Relaxed structures: P-3m1 MgCl2(0001) on Cmc21 HfGeTe4(010)

12 cells of MgCl2(0001) on 3 of HfGeTe4(010), with [1-210] along [001]; the film is strained by +1.8% and −4.6% in the plane and +1.6% along its normal. The learned potential PET-MAD placed the film on the substrate, for up to three pairs of terminations. DFT then relaxed up to 6 Å on each side of the interface, with the rest of the substrate held and the rest of the film rigid, and the same atoms of each slab alone.

The interface (96 Cl, 18 Ge, 18 Hf, 48 Mg and 72 Te atoms), relaxed in r2SCAN+rVV10:
252
Lattice="0 11.0356 0 -11.9408 0 0 0 0 60.48" pbc="T T F"
Te -11.938 10.693 6.687
Te -7.958 10.693 6.687
Te -3.978 10.693 6.687
Te -11.939 2.099 7.932
Te -7.959 2.099 7.932
Te -3.979 2.099 7.932
Te -9.957 8.017 8.274
Te -5.976 8.017 8.274
Te -1.996 8.017 8.274
Hf -9.952 0.031 8.814
Hf -5.972 0.031 8.814
Hf -1.992 0.031 8.814
Te -9.951 4.679 9.94
Te -5.971 4.679 9.94
Te -1.991 4.679 9.94
Ge -7.963 7.636 10.039
Ge -3.983 7.636 10.039
Ge -0.003 7.636 10.039
Ge -9.952 2.111 10.717
Ge -5.972 2.111 10.717
Ge -1.992 2.111 10.717
Te -7.961 10.209 10.821
Te -3.981 10.209 10.821
Te -0.001 10.209 10.821
Hf -7.961 5.528 11.941
Hf -3.98 5.528 11.941
Hf 0 5.528 11.941
Te -7.961 2.525 12.464
Te -3.98 2.525 12.464
Te 0 2.525 12.464
Te -9.951 7.589 12.773
Te -5.97 7.589 12.773
Te -1.99 7.589 12.773
Te -9.951 5.193 14.107
Te -5.97 5.193 14.107
Te -1.99 5.193 14.107
Te -9.951 10.711 14.724
Te -5.97 10.711 14.724
Te -1.99 10.711 14.724
Te -9.951 2.071 16.058
Te -5.97 2.071 16.058
Te -1.99 2.071 16.058
Te -7.961 8.043 16.366
Te -3.98 8.043 16.366
Te 0 8.043 16.366
Hf -7.961 0.01 16.889
Hf -3.98 0.01 16.889
Hf 0 0.01 16.889
Te -7.961 4.68 18.038
Te -3.98 4.68 18.038
Te 0 4.68 18.038
Ge -9.951 7.607 18.112
Ge -5.97 7.607 18.112
Ge -1.99 7.607 18.112
Ge -7.961 2.09 18.816
Ge -3.98 2.09 18.816
Ge 0 2.09 18.816
Te -9.951 10.198 18.89
Te -5.97 10.198 18.89
Te -1.99 10.198 18.89
Hf -9.951 5.528 20.038
Hf -5.97 5.528 20.038
Hf -1.99 5.528 20.038
Te -9.951 2.525 20.562
Te -5.97 2.525 20.562
Te -1.99 2.525 20.562
Te -7.961 7.589 20.87
Te -3.98 7.589 20.87
Te 0 7.589 20.87
Te -7.961 5.193 22.204
Te -3.98 5.193 22.204
Te 0 5.193 22.204
Te -7.961 10.711 22.821
Te -3.98 10.711 22.821
Te 0 10.711 22.821
Te -7.961 2.071 24.155
Te -3.98 2.071 24.155
Te 0 2.071 24.155
Te -9.951 8.043 24.463
Te -5.97 8.043 24.463
Te -1.99 8.043 24.463
Hf -9.951 0.01 24.984
Hf -5.97 0.01 24.983
Hf -1.99 0.009 24.984
Te -9.955 4.668 26.092
Te -5.969 4.665 26.088
Te -1.99 4.662 26.093
Ge -7.96 7.627 26.197
Ge -3.979 7.624 26.202
Ge -0.003 7.623 26.202
Ge -9.948 2.091 26.906
Ge -5.976 2.089 26.906
Ge -1.989 2.088 26.913
Te -7.96 10.203 26.983
Te -3.979 10.2 26.985
Te -0.001 10.2 26.985
Hf -3.982 5.536 28.079
Hf -0.003 5.54 28.082
Hf -7.958 5.551 28.068
Te -11.934 2.503 28.663
Te -7.962 2.514 28.659
Te -3.987 2.497 28.661
Te -9.948 7.62 28.959
Te -5.974 7.604 28.984
Te -1.99 7.569 29.035
Te -5.977 5.146 30.174
Te -1.999 5.067 30.156
Te -9.938 5.182 30.179
Cl -10.659 0.628 33.333
Cl -4.676 0.627 33.315
Cl -7.686 2.485 33.334
Cl -4.679 7.941 33.345
Cl -7.675 9.8 33.3
Cl -1.69 9.799 33.346
Cl -1.699 2.484 33.381
Cl -4.66 4.295 33.423
Cl -7.698 6.125 33.388
Cl -10.673 7.946 33.369
Cl -10.697 4.278 33.469
Cl -1.689 6.147 33.488
Mg -6.697 0.615 34.677
Mg -0.727 0.615 34.724
Mg -6.699 7.978 34.723
Mg -9.681 9.81 34.699
Mg -3.713 9.811 34.703
Mg -9.681 2.44 34.774
Mg -3.709 2.442 34.768
Mg -6.7 4.291 34.771
Mg -9.689 6.137 34.806
Mg -3.713 6.145 34.824
Mg -0.719 7.991 34.807
Mg -0.738 4.288 34.867
Cl -8.688 0.598 36.105
Cl -2.736 0.6 36.125
Cl -5.734 2.427 36.131
Cl -8.699 8.001 36.136
Cl -11.672 9.834 36.136
Cl -5.723 9.822 36.092
Cl -11.691 2.413 36.181
Cl -8.698 4.28 36.174
Cl -2.756 4.277 36.213
Cl -5.74 6.147 36.163
Cl -11.679 6.152 36.221
Cl -2.75 8.013 36.173
Cl -10.795 0.618 39.261
Cl -4.825 0.618 39.261
Cl -7.81 2.458 39.261
Cl -1.84 2.458 39.261
Cl -10.795 4.297 39.261
Cl -4.825 4.297 39.261
Cl -7.81 6.136 39.261
Cl -1.84 6.136 39.261
Cl -10.795 7.975 39.261
Cl -4.825 7.975 39.261
Cl -7.81 9.815 39.261
Cl -1.84 9.815 39.261
Mg -6.832 0.619 40.648
Mg -0.861 0.619 40.648
Mg -9.817 2.458 40.648
Mg -3.846 2.458 40.648
Mg -6.832 4.298 40.648
Mg -0.861 4.298 40.648
Mg -9.817 6.137 40.648
Mg -3.846 6.137 40.648
Mg -6.832 7.976 40.648
Mg -0.861 7.976 40.648
Mg -9.817 9.815 40.648
Mg -3.846 9.815 40.648
Cl -8.84 0.618 42.035
Cl -2.869 0.618 42.035
Cl -11.825 2.458 42.035
Cl -5.854 2.458 42.035
Cl -8.84 4.297 42.035
Cl -2.869 4.297 42.035
Cl -11.825 6.136 42.035
Cl -5.854 6.136 42.035
Cl -8.84 7.975 42.035
Cl -2.869 7.975 42.035
Cl -11.825 9.815 42.035
Cl -5.854 9.815 42.035
Cl -10.795 0.618 45.201
Cl -4.825 0.618 45.201
Cl -7.81 2.458 45.201
Cl -1.84 2.458 45.201
Cl -10.795 4.297 45.201
Cl -4.825 4.297 45.201
Cl -7.81 6.136 45.201
Cl -1.84 6.136 45.201
Cl -10.795 7.975 45.201
Cl -4.825 7.975 45.201
Cl -7.81 9.815 45.201
Cl -1.84 9.815 45.201
Mg -6.832 0.619 46.589
Mg -0.861 0.619 46.589
Mg -9.817 2.458 46.589
Mg -3.846 2.458 46.589
Mg -6.832 4.298 46.589
Mg -0.861 4.298 46.589
Mg -9.817 6.137 46.589
Mg -3.846 6.137 46.589
Mg -6.832 7.976 46.589
Mg -0.861 7.976 46.589
Mg -9.817 9.815 46.589
Mg -3.846 9.815 46.589
Cl -8.84 0.618 47.976
Cl -2.869 0.618 47.976
Cl -11.825 2.458 47.976
Cl -5.854 2.458 47.976
Cl -8.84 4.297 47.976
Cl -2.869 4.297 47.976
Cl -11.825 6.136 47.976
Cl -5.854 6.136 47.976
Cl -8.84 7.975 47.976
Cl -2.869 7.975 47.976
Cl -11.825 9.815 47.976
Cl -5.854 9.815 47.976
Cl -10.923 0.62 51.066
Cl -4.952 0.62 51.066
Cl -7.938 2.459 51.066
Cl -1.967 2.459 51.066
Cl -10.923 4.298 51.066
Cl -4.952 4.298 51.066
Cl -7.938 6.138 51.066
Cl -1.967 6.138 51.066
Cl -10.923 7.977 51.066
Cl -4.952 7.977 51.066
Cl -7.938 9.816 51.066
Cl -1.967 9.816 51.066
Mg -6.963 0.622 52.451
Mg -0.992 0.622 52.451
Mg -9.948 2.462 52.451
Mg -3.977 2.462 52.451
Mg -6.963 4.301 52.451
Mg -0.992 4.301 52.451
Mg -9.948 6.14 52.451
Mg -3.977 6.14 52.451
Mg -6.963 7.979 52.451
Mg -0.992 7.979 52.451
Mg -9.948 9.819 52.451
Mg -3.977 9.819 52.451
Cl -8.971 0.62 53.848
Cl -3.001 0.62 53.848
Cl -5.986 2.459 53.848
Cl -0.015 2.459 53.848
Cl -8.971 4.299 53.848
Cl -3.001 4.299 53.848
Cl -5.986 6.138 53.848
Cl -0.015 6.138 53.848
Cl -8.971 7.977 53.848
Cl -3.001 7.977 53.848
Cl -5.986 9.816 53.848
Cl -0.015 9.816 53.848

The strained slab of P-3m1 MgCl2(0001) alone (96 Cl and 48 Mg atoms), relaxed in r2SCAN+rVV10:
144
Lattice="0 11.0356 0 -11.9408 0 0 0 0 33.6" pbc="T T F"
Cl -10.646 0.623 6.572
Cl -4.676 0.623 6.572
Cl -7.661 2.462 6.572
Cl -1.691 2.462 6.572
Cl -10.646 4.301 6.572
Cl -4.676 4.301 6.572
Cl -7.661 6.141 6.572
Cl -1.691 6.141 6.572
Cl -10.646 7.98 6.572
Cl -4.676 7.98 6.572
Cl -7.661 9.819 6.572
Cl -1.691 9.819 6.572
Mg -6.685 0.625 7.968
Mg -0.715 0.625 7.968
Mg -9.671 2.465 7.968
Mg -3.7 2.465 7.968
Mg -6.685 4.304 7.968
Mg -0.715 4.304 7.968
Mg -9.671 6.143 7.968
Mg -3.7 6.143 7.968
Mg -6.685 7.982 7.968
Mg -0.715 7.982 7.968
Mg -9.671 9.822 7.968
Mg -3.7 9.822 7.968
Cl -8.694 0.624 9.353
Cl -2.723 0.624 9.353
Cl -11.679 2.464 9.353
Cl -5.709 2.464 9.353
Cl -8.694 4.303 9.353
Cl -2.723 4.303 9.353
Cl -11.679 6.142 9.353
Cl -5.709 6.142 9.353
Cl -8.694 7.981 9.353
Cl -2.723 7.981 9.353
Cl -11.679 9.821 9.353
Cl -5.709 9.821 9.353
Cl -10.785 0.625 12.441
Cl -4.814 0.625 12.441
Cl -7.8 2.464 12.441
Cl -1.829 2.464 12.441
Cl -10.785 4.303 12.441
Cl -4.814 4.303 12.441
Cl -7.8 6.143 12.441
Cl -1.829 6.143 12.441
Cl -10.785 7.982 12.441
Cl -4.814 7.982 12.441
Cl -7.8 9.821 12.441
Cl -1.829 9.821 12.441
Mg -6.821 0.625 13.829
Mg -0.851 0.625 13.829
Mg -9.807 2.465 13.829
Mg -3.836 2.465 13.829
Mg -6.821 4.304 13.829
Mg -0.851 4.304 13.829
Mg -9.807 6.143 13.829
Mg -3.836 6.143 13.829
Mg -6.821 7.982 13.829
Mg -0.851 7.982 13.829
Mg -9.807 9.822 13.829
Mg -3.836 9.822 13.829
Cl -8.829 0.625 15.215
Cl -2.859 0.625 15.215
Cl -11.815 2.464 15.215
Cl -5.844 2.464 15.215
Cl -8.829 4.303 15.215
Cl -2.859 4.303 15.215
Cl -11.815 6.142 15.215
Cl -5.844 6.142 15.215
Cl -8.829 7.982 15.215
Cl -2.859 7.982 15.215
Cl -11.815 9.821 15.215
Cl -5.844 9.821 15.215
Cl -10.785 0.625 18.382
Cl -4.814 0.625 18.382
Cl -7.8 2.464 18.382
Cl -1.829 2.464 18.382
Cl -10.785 4.303 18.382
Cl -4.814 4.303 18.382
Cl -7.8 6.143 18.382
Cl -1.829 6.143 18.382
Cl -10.785 7.982 18.382
Cl -4.814 7.982 18.382
Cl -7.8 9.821 18.382
Cl -1.829 9.821 18.382
Mg -6.821 0.625 19.769
Mg -0.851 0.625 19.769
Mg -9.807 2.465 19.769
Mg -3.836 2.465 19.769
Mg -6.821 4.304 19.769
Mg -0.851 4.304 19.769
Mg -9.807 6.143 19.769
Mg -3.836 6.143 19.769
Mg -6.821 7.982 19.769
Mg -0.851 7.982 19.769
Mg -9.807 9.822 19.769
Mg -3.836 9.822 19.769
Cl -8.829 0.625 21.156
Cl -2.859 0.625 21.156
Cl -11.815 2.464 21.156
Cl -5.844 2.464 21.156
Cl -8.829 4.303 21.156
Cl -2.859 4.303 21.156
Cl -11.815 6.142 21.156
Cl -5.844 6.142 21.156
Cl -8.829 7.982 21.156
Cl -2.859 7.982 21.156
Cl -11.815 9.821 21.156
Cl -5.844 9.821 21.156
Cl -10.912 0.626 24.246
Cl -4.942 0.626 24.246
Cl -7.927 2.465 24.246
Cl -1.957 2.465 24.246
Cl -10.912 4.305 24.246
Cl -4.942 4.305 24.246
Cl -7.927 6.144 24.246
Cl -1.957 6.144 24.246
Cl -10.912 7.983 24.246
Cl -4.942 7.983 24.246
Cl -7.927 9.822 24.246
Cl -1.957 9.822 24.246
Mg -6.952 0.629 25.632
Mg -0.982 0.629 25.632
Mg -9.938 2.468 25.632
Mg -3.967 2.468 25.632
Mg -6.952 4.307 25.632
Mg -0.982 4.307 25.632
Mg -9.938 6.147 25.632
Mg -3.967 6.147 25.632
Mg -6.952 7.986 25.632
Mg -0.982 7.986 25.632
Mg -9.938 9.825 25.632
Mg -3.967 9.825 25.632
Cl -8.961 0.626 27.028
Cl -2.99 0.626 27.028
Cl -5.975 2.466 27.028
Cl -0.005 2.466 27.028
Cl -8.961 4.305 27.028
Cl -2.99 4.305 27.028
Cl -5.975 6.144 27.028
Cl -0.005 6.144 27.028
Cl -8.961 7.984 27.028
Cl -2.99 7.984 27.028
Cl -5.975 9.823 27.028
Cl -0.005 9.823 27.028
